Relaxed structures: Fm-3m ZrN(100) on C2/m TiO(20-1)

10 cells of ZrN(100) on 4 of TiO(20-1), with [010] along [132]; the film is strained by +3.5% and −4.6% in the plane and +0.4% along its normal. The learned potential PET-MAD placed the film on the substrate, for up to three pairs of terminations. DFT then relaxed up to 6 Å on each side of the interface, with the rest of the substrate held and the rest of the film rigid, and the same atoms of each slab alone.

The interface (60 N, 60 O, 60 Ti and 60 Zr atoms), relaxed in r2SCAN+rVV10:
240
Lattice="6.1924 6.2722 0 -10.3206 6.2722 0 0 0 38.4" pbc="T T F"
O -0.009 1.949 6.981
O -6.2 4.112 6.963
O -2.071 4.112 6.963
O 2.057 4.112 6.963
O -6.201 8.221 6.981
O -2.073 8.221 6.981
O 2.056 8.221 6.981
O -4.135 10.384 6.963
Ti -2.076 2.026 7.31
Ti -6.205 6.131 7.292
Ti -2.077 6.131 7.292
Ti 2.052 6.131 7.292
Ti -8.268 8.298 7.31
Ti -4.14 8.298 7.31
Ti -0.012 8.298 7.31
Ti -4.141 12.403 7.292
Ti -4.135 4.067 7.37
Ti -0.007 4.067 7.37
Ti -6.199 10.34 7.37
Ti -2.071 10.34 7.37
Ti 0 2.046 9.213
Ti -8.261 6.106 9.164
Ti -4.133 6.106 9.164
Ti -0.005 6.106 9.164
Ti 4.124 6.106 9.164
Ti -6.192 8.319 9.213
Ti -2.064 8.319 9.213
Ti 2.064 8.319 9.213
O -2.064 1.974 9.307
O -4.139 4.082 9.302
O -0.01 4.082 9.302
O -6.197 6.196 9.303
O -2.069 6.196 9.303
O 2.059 6.196 9.303
O -8.256 8.246 9.307
O -4.128 8.246 9.307
O 0 8.246 9.307
O -6.203 10.354 9.302
O -2.075 10.354 9.302
O -4.133 12.468 9.303
Ti -2.07 1.984 11.348
Ti -4.128 4.036 11.328
Ti 0.001 4.036 11.328
O -8.256 6.154 11.296
O -4.128 6.154 11.296
O 0.001 6.154 11.296
O 4.129 6.154 11.296
Ti -8.263 8.256 11.348
Ti -4.135 8.256 11.348
Ti -0.006 8.256 11.348
Ti -6.192 10.308 11.328
Ti -2.063 10.308 11.328
O -6.193 4.091 11.417
O -2.065 4.091 11.417
O 2.063 4.091 11.417
Ti -6.191 6.209 11.362
Ti -2.063 6.209 11.362
Ti 2.066 6.209 11.362
O -4.129 10.364 11.417
Ti -4.127 12.482 11.362
Ti -2.068 8.167 13.243
Ti 2.065 8.165 13.233
Ti -0.002 1.902 13.251
Ti -6.198 8.169 13.293
O -2.064 2.102 13.397
O 2.062 2.113 13.411
O -4.125 4.025 13.366
O 0.003 4.032 13.395
O -6.195 6.193 13.389
O -2.071 6.197 13.39
O 2.072 6.201 13.396
O -4.135 8.372 13.403
O -0.002 8.37 13.386
O -6.199 10.302 13.404
O -2.072 10.298 13.37
O -4.127 12.471 13.384
Ti -6.195 4.209 13.534
Ti -2.057 4.218 13.538
Ti -4.139 10.485 13.543
Ti 2.065 4.228 13.553
O 2.067 8.302 15.35
O -0.003 2.037 15.367
Ti -4.138 4.139 15.407
Ti -0.026 4.167 15.45
Ti -6.193 6.183 15.402
Ti -2.093 6.176 15.43
O -6.202 8.304 15.447
O -2.068 8.299 15.353
Ti -2.062 10.424 15.408
Ti -4.098 12.446 15.408
Ti -2.061 2.104 15.49
Ti 2.047 2.162 15.514
Ti 2.069 6.21 15.469
O 4.137 6.229 15.512
O -8.245 6.274 15.513
O -4.146 6.262 15.513
O 0.007 6.26 15.501
Ti -4.124 8.41 15.498
Ti -0.005 8.398 15.464
Ti -6.18 10.41 15.476
Ti -6.241 3.965 17.342
O 2.068 6.011 17.341
Ti -1.961 3.936 17.44
O -4.154 4.297 17.365
O -2.081 10.586 17.413
O -4.002 12.26 17.438
Ti 2.085 3.999 17.542
O 0.051 4.389 17.527
O -2.218 5.968 17.504
O -6.195 6.062 17.523
Ti -4.179 10.193 17.504
O -2.222 2.028 17.582
O 1.755 2.036 17.566
O 4.11 4.336 17.573
Ti -8.165 6.421 17.647
Ti -4.213 6.369 17.65
Ti -0.317 6.438 17.566
Ti 4.415 6.442 17.587
O -3.841 8.274 17.564
O 0.067 8.316 17.568
Zr -2.608 2.017 19.807
Zr 0.745 1.998 19.764
N 2.27 3.574 19.792
Zr 0.539 5.13 19.831
Zr -2.781 5.188 19.847
N -7.813 6.723 19.795
N -4.526 6.73 19.803
N -1.179 6.747 19.843
N 5.33 6.738 19.821
Zr -2.974 8.322 19.768
Zr 0.356 8.313 19.811
N -4.712 9.848 19.807
N -1.052 3.565 19.871
Zr 3.826 5.102 19.87
Zr -6.085 5.19 19.904
Zr -6.271 8.294 19.921
N -1.42 9.85 19.935
Zr -3.185 11.438 19.859
N -4.295 3.576 19.982
N 2.05 6.747 19.998
N 0.722 2.017 22.05
N -2.577 2.019 22.097
Zr -1.03 3.581 22.146
Zr 2.269 3.586 22.132
N -6.07 5.152 22.136
N -2.757 5.153 22.107
N 0.515 5.158 22.099
N 3.822 5.16 22.133
Zr -7.852 6.732 22.107
Zr -4.503 6.724 22.113
Zr -1.206 6.729 22.141
Zr 5.355 6.735 22.133
N -6.277 8.288 22.09
N -2.97 8.298 22.067
N 0.335 8.293 22.102
Zr -4.721 9.861 22.146
N -3.184 11.426 22.113
Zr -4.32 3.589 22.167
Zr 2.078 6.718 22.167
Zr -1.413 9.845 22.158
Zr -2.566 2.02 24.442
Zr 0.737 2.02 24.442
N -4.32 3.588 24.442
N -1.018 3.588 24.442
N 2.285 3.588 24.442
Zr -6.075 5.156 24.442
Zr -2.772 5.156 24.442
Zr 0.531 5.156 24.442
Zr 3.833 5.156 24.442
N -7.829 6.724 24.442
N -4.527 6.724 24.442
N -1.224 6.724 24.442
N 2.079 6.724 24.442
N 5.381 6.724 24.442
Zr -6.281 8.292 24.442
Zr -2.978 8.292 24.442
Zr 0.324 8.292 24.442
N -4.733 9.86 24.442
N -1.43 9.86 24.442
Zr -3.185 11.428 24.442
N -2.566 2.02 26.741
N 0.737 2.02 26.741
Zr -4.32 3.588 26.741
Zr -1.018 3.588 26.741
Zr 2.285 3.588 26.741
N -6.075 5.156 26.741
N -2.772 5.156 26.741
N 0.531 5.156 26.741
N 3.833 5.156 26.741
Zr -7.829 6.724 26.741
Zr -4.527 6.724 26.741
Zr -1.224 6.724 26.741
Zr 2.079 6.724 26.741
Zr 5.381 6.724 26.741
N -6.281 8.292 26.741
N -2.978 8.292 26.741
N 0.324 8.292 26.741
Zr -4.733 9.86 26.741
Zr -1.43 9.86 26.741
N -3.185 11.428 26.741
Zr -2.566 2.019 29.023
Zr 0.736 2.019 29.023
Zr -6.075 5.155 29.023
Zr -2.773 5.155 29.023
Zr 0.53 5.155 29.023
Zr 3.832 5.155 29.023
Zr -6.282 8.291 29.023
Zr -2.979 8.291 29.023
Zr 0.323 8.291 29.023
Zr -3.186 11.427 29.023
N -4.319 3.587 29.054
N -1.017 3.588 29.054
N 2.286 3.587 29.054
N -7.828 6.724 29.054
N -4.526 6.724 29.054
N -1.223 6.724 29.054
N 2.08 6.724 29.054
N 5.382 6.724 29.054
N -4.732 9.86 29.054
N -1.429 9.86 29.054
Zr -4.319 3.589 31.214
Zr -1.017 3.589 31.214
Zr 2.286 3.589 31.214
Zr -7.828 6.725 31.214
Zr -4.526 6.725 31.214
Zr -1.223 6.725 31.214
Zr 2.079 6.725 31.214
Zr 5.382 6.725 31.214
Zr -4.732 9.861 31.214
Zr -1.429 9.861 31.214
N -2.562 2.021 31.422
N 0.74 2.021 31.422
N -6.071 5.157 31.422
N -2.769 5.157 31.422
N 0.534 5.157 31.422
N 3.836 5.157 31.422
N -6.278 8.293 31.422
N -2.975 8.293 31.422
N 0.327 8.293 31.422
N -3.182 11.429 31.422

The strained slab of Fm-3m ZrN(100) alone (60 N and 60 Zr atoms), relaxed in r2SCAN+rVV10:
120
Lattice="6.1924 6.2722 0 -10.3206 6.2722 0 0 0 25.6" pbc="T T F"
N -4.329 3.533 6.989
N -1.026 3.533 6.989
N 2.276 3.533 6.989
N -7.838 6.669 6.989
N -4.535 6.669 6.989
N -1.233 6.669 6.989
N 2.07 6.669 6.989
N 5.372 6.669 6.989
N -4.742 9.805 6.989
N -1.439 9.805 6.989
Zr -2.574 1.965 7.154
Zr 0.728 1.965 7.154
Zr -6.084 5.101 7.154
Zr -2.781 5.101 7.154
Zr 0.521 5.101 7.154
Zr 3.824 5.101 7.154
Zr -6.29 8.237 7.154
Zr -2.987 8.237 7.154
Zr 0.315 8.238 7.154
Zr -3.194 11.373 7.154
N -2.575 1.965 9.338
N 0.728 1.965 9.338
N -6.084 5.101 9.338
N -2.781 5.101 9.338
N 0.521 5.101 9.338
N 3.824 5.101 9.338
N -6.29 8.237 9.338
N -2.987 8.237 9.338
N 0.315 8.237 9.338
N -3.194 11.373 9.338
Zr -4.329 3.533 9.359
Zr -1.026 3.533 9.359
Zr 2.276 3.533 9.359
Zr -7.838 6.669 9.359
Zr -4.535 6.669 9.359
Zr -1.233 6.67 9.359
Zr 2.07 6.669 9.359
Zr 5.372 6.669 9.359
Zr -4.742 9.805 9.359
Zr -1.439 9.805 9.359
Zr -2.575 1.965 11.651
Zr 0.728 1.965 11.651
N -4.329 3.533 11.651
N -1.027 3.533 11.651
N 2.276 3.533 11.651
Zr -6.084 5.101 11.651
Zr -2.781 5.101 11.651
Zr 0.522 5.101 11.651
Zr 3.824 5.101 11.651
N -7.838 6.669 11.651
N -4.536 6.669 11.651
N -1.233 6.669 11.651
N 2.07 6.669 11.651
N 5.372 6.669 11.651
Zr -6.29 8.237 11.651
Zr -2.987 8.237 11.651
Zr 0.315 8.237 11.651
N -4.742 9.805 11.651
N -1.439 9.805 11.651
Zr -3.194 11.373 11.651
N -2.575 1.965 13.95
N 0.728 1.965 13.95
Zr -4.329 3.533 13.95
Zr -1.027 3.533 13.95
Zr 2.276 3.533 13.95
N -6.084 5.101 13.95
N -2.781 5.101 13.95
N 0.522 5.101 13.95
N 3.824 5.101 13.95
Zr -7.838 6.669 13.95
Zr -4.536 6.669 13.95
Zr -1.233 6.669 13.95
Zr 2.07 6.669 13.95
Zr 5.372 6.669 13.95
N -6.29 8.237 13.95
N -2.987 8.237 13.95
N 0.315 8.237 13.95
Zr -4.742 9.805 13.95
Zr -1.439 9.805 13.95
N -3.194 11.373 13.95
Zr -2.575 1.964 16.232
Zr 0.727 1.964 16.232
Zr -6.084 5.1 16.232
Zr -2.782 5.1 16.232
Zr 0.521 5.1 16.232
Zr 3.823 5.1 16.232
Zr -6.291 8.236 16.232
Zr -2.988 8.236 16.232
Zr 0.314 8.236 16.232
Zr -3.195 11.372 16.232
N -4.328 3.533 16.264
N -1.026 3.533 16.264
N 2.277 3.533 16.264
N -7.837 6.669 16.264
N -4.535 6.669 16.264
N -1.232 6.669 16.264
N 2.071 6.669 16.264
N 5.373 6.669 16.264
N -4.741 9.805 16.264
N -1.438 9.805 16.264
Zr -4.328 3.534 18.423
Zr -1.026 3.534 18.423
Zr 2.277 3.534 18.423
Zr -7.837 6.67 18.423
Zr -4.535 6.67 18.423
Zr -1.232 6.67 18.423
Zr 2.071 6.67 18.423
Zr 5.373 6.67 18.423
Zr -4.741 9.806 18.423
Zr -1.439 9.806 18.423
N -2.571 1.966 18.631
N 0.731 1.966 18.631
N -6.08 5.102 18.631
N -2.778 5.102 18.631
N 0.525 5.102 18.631
N 3.827 5.102 18.631
N -6.287 8.239 18.631
N -2.984 8.239 18.631
N 0.318 8.239 18.631
N -3.191 11.375 18.631

The interface (60 N, 60 O, 60 Ti and 60 Zr atoms), relaxed in r2SCAN+rVV10:
240
Lattice="6.1924 6.2722 0 -10.3206 6.2722 0 0 0 38.4" pbc="T T F"
O -0.006 0.028 6.952
O -2.068 1.86 6.963
O -4.137 4.126 6.982
O -0.009 4.126 6.982
O -6.199 6.3 6.952
O -2.07 6.3 6.952
O 2.058 6.3 6.952
O -8.26 8.132 6.963
O -4.132 8.132 6.963
O -0.004 8.132 6.963
O -6.201 10.398 6.982
O -2.073 10.398 6.982
Ti -0.006 2.164 7.094
Ti -8.261 6.035 7.058
Ti -4.133 6.036 7.058
Ti -0.005 6.035 7.058
Ti 4.124 6.035 7.058
Ti -6.199 8.437 7.094
Ti -2.07 8.437 7.094
Ti 2.058 8.437 7.094
Ti -2.068 2.054 9.022
Ti -4.131 4.051 9.025
Ti -0.002 4.051 9.025
O -8.259 6.194 9.027
Ti -6.196 6.241 9.039
O -4.131 6.194 9.027
Ti -2.068 6.241 9.039
O -0.003 6.194 9.027
Ti 2.061 6.241 9.039
O 4.125 6.194 9.027
Ti -8.261 8.326 9.022
Ti -4.133 8.326 9.022
Ti -0.004 8.326 9.022
Ti -6.195 10.323 9.025
Ti -2.067 10.323 9.025
Ti -4.132 12.513 9.039
O -6.196 4.139 9.113
O -2.067 4.139 9.113
O 2.061 4.139 9.113
O -4.131 10.411 9.113
Ti -0.003 1.941 10.988
Ti -6.195 8.213 10.988
Ti -2.067 8.213 10.988
Ti 2.061 8.213 10.988
O -2.067 2.069 11.103
O -4.128 4.072 11.11
O 0 4.072 11.11
O -6.199 6.206 11.111
O -2.071 6.206 11.111
O 2.058 6.206 11.111
O -8.259 8.341 11.103
O -4.131 8.341 11.103
O -0.003 8.341 11.103
O -6.192 10.344 11.11
O -2.064 10.344 11.11
O -4.135 12.478 11.111
Ti -6.192 4.197 11.22
Ti -2.064 4.197 11.22
Ti 2.064 4.197 11.22
Ti -4.128 10.469 11.22
O -0.003 2.042 13.108
Ti -2.067 2.114 13.146
Ti 2.062 2.12 13.143
Ti -6.209 6.179 13.124
Ti -2.062 6.167 13.108
Ti 2.075 6.181 13.14
O -6.202 8.299 13.095
Ti -4.135 8.343 13.148
O -2.064 8.285 13.092
O 2.07 8.298 13.104
Ti 0.002 8.354 13.15
Ti -6.199 10.414 13.134
Ti -2.07 10.406 13.128
Ti -4.129 12.474 13.124
Ti -4.132 4.13 13.151
Ti 0.012 4.136 13.16
O -8.257 6.247 13.219
O -4.136 6.228 13.234
O 0.005 6.235 13.241
O 4.123 6.251 13.224
Ti -4.138 10.32 15.029
Ti -6.202 4.066 15.108
O -2.068 6.188 15.142
O -8.261 8.34 15.146
O -2.042 2.088 15.161
Ti 2.077 4.096 15.201
O -4.165 4.252 15.2
O 0.02 4.283 15.225
O 4.15 4.26 15.163
O -4.178 8.328 15.194
O 0.012 8.346 15.191
O -2.088 10.5 15.151
Ti -2.079 4.097 15.258
O -6.248 6.152 15.309
O 2.118 6.192 15.313
Ti -8.296 6.359 15.345
O -4.125 12.429 15.306
Ti -4.206 6.363 15.355
Ti 0.066 6.382 15.366
Ti 4.175 6.382 15.355
Ti 2.015 2.231 17.079
Ti -2.004 2.279 17.094
Ti -2.091 6.314 17.107
Ti -2.112 10.23 17.122
O -4.126 10.363 17.105
O 0.008 2.107 17.229
O -6.246 4.127 17.198
Ti -4.165 8.284 17.191
Ti 0.025 8.309 17.168
Ti -6.157 10.257 17.151
Ti -4.124 4.097 17.254
Ti 0 4.151 17.288
O 2.099 4.288 17.391
O -2.062 4.331 17.508
Ti -10.275 6.308 17.544
O -6.198 8.25 17.529
O 2.061 8.323 17.468
Ti -6.743 6.235 17.567
Ti 2.607 6.327 17.555
O -2.079 8.234 17.606
N 0.029 0.109 19.743
N -0.184 3.264 19.844
N -6.969 6.391 19.835
N 2.896 6.396 19.831
N -3.47 3.279 19.938
N 3.099 3.265 19.932
Zr -1.923 4.822 19.878
Zr 1.37 4.807 19.891
Zr -5.219 4.879 19.927
Zr -5.49 8.018 19.911
Zr -2.122 7.984 19.903
Zr 1.215 7.973 19.925
N -3.896 9.533 19.882
N -0.561 9.545 19.943
Zr -2.35 11.123 19.942
Zr -1.692 1.652 19.988
Zr 1.577 1.66 19.988
Zr 4.635 4.868 19.951
N -3.652 6.43 19.991
N -0.398 6.427 20.003
Zr 0.025 0.125 22.177
N -1.742 1.714 22.21
N 1.583 1.7 22.209
Zr -3.481 3.283 22.211
Zr -0.179 3.272 22.205
Zr 3.126 3.272 22.22
N -5.22 4.841 22.174
N -1.932 4.843 22.171
N 1.358 4.84 22.165
N 4.67 4.827 22.218
Zr -6.972 6.397 22.19
Zr -3.672 6.42 22.204
Zr -0.391 6.411 22.199
Zr 2.904 6.407 22.19
N -5.434 7.979 22.182
N -2.129 7.982 22.18
N 1.159 7.979 22.177
Zr -3.892 9.545 22.19
Zr -0.576 9.536 22.205
N -2.33 11.099 22.218
N 0.031 0.137 24.512
Zr -1.724 1.705 24.512
Zr 1.579 1.705 24.512
N -3.478 3.273 24.512
N -0.176 3.273 24.512
N 3.127 3.273 24.512
Zr -5.233 4.841 24.512
Zr -1.93 4.841 24.512
Zr 1.373 4.841 24.512
Zr 4.675 4.841 24.512
N -6.987 6.409 24.512
N -3.684 6.409 24.512
N -0.382 6.409 24.512
N 2.921 6.409 24.512
Zr -5.439 7.977 24.512
Zr -2.136 7.977 24.512
Zr 1.166 7.977 24.512
N -3.891 9.545 24.512
N -0.588 9.545 24.512
Zr -2.343 11.113 24.512
Zr 0.031 0.137 26.812
N -1.724 1.705 26.812
N 1.579 1.705 26.812
Zr -3.478 3.273 26.812
Zr -0.176 3.273 26.812
Zr 3.127 3.273 26.812
N -5.233 4.841 26.812
N -1.93 4.841 26.812
N 1.373 4.841 26.812
N 4.675 4.841 26.812
Zr -6.987 6.409 26.812
Zr -3.684 6.409 26.812
Zr -0.382 6.409 26.812
Zr 2.921 6.409 26.812
N -5.439 7.977 26.812
N -2.136 7.977 26.812
N 1.166 7.977 26.812
Zr -3.891 9.545 26.812
Zr -0.588 9.545 26.812
N -2.343 11.113 26.812
N 0.032 0.136 29.125
Zr -1.724 1.704 29.093
Zr 1.578 1.704 29.093
N -3.477 3.272 29.125
N -0.175 3.272 29.125
N 3.128 3.272 29.125
Zr -5.233 4.84 29.093
Zr -1.931 4.84 29.093
Zr 1.372 4.84 29.093
Zr 4.674 4.84 29.093
N -6.986 6.409 29.125
N -3.684 6.409 29.125
N -0.381 6.409 29.125
N 2.922 6.409 29.125
Zr -5.44 7.976 29.093
Zr -2.137 7.976 29.093
Zr 1.165 7.976 29.093
N -3.89 9.545 29.125
N -0.587 9.545 29.125
Zr -2.344 11.112 29.093
Zr 0.032 0.138 31.285
Zr -3.477 3.274 31.285
Zr -0.175 3.274 31.285
Zr 3.128 3.274 31.285
Zr -6.986 6.41 31.285
Zr -3.684 6.41 31.285
Zr -0.381 6.41 31.285
Zr 2.922 6.41 31.285
Zr -3.89 9.546 31.285
Zr -0.587 9.546 31.285
N -1.72 1.706 31.492
N 1.582 1.706 31.492
N -5.229 4.842 31.492
N -1.927 4.842 31.492
N 1.376 4.842 31.492
N 4.678 4.842 31.492
N -5.436 7.978 31.492
N -2.133 7.978 31.492
N 1.169 7.978 31.492
N -2.34 11.114 31.492
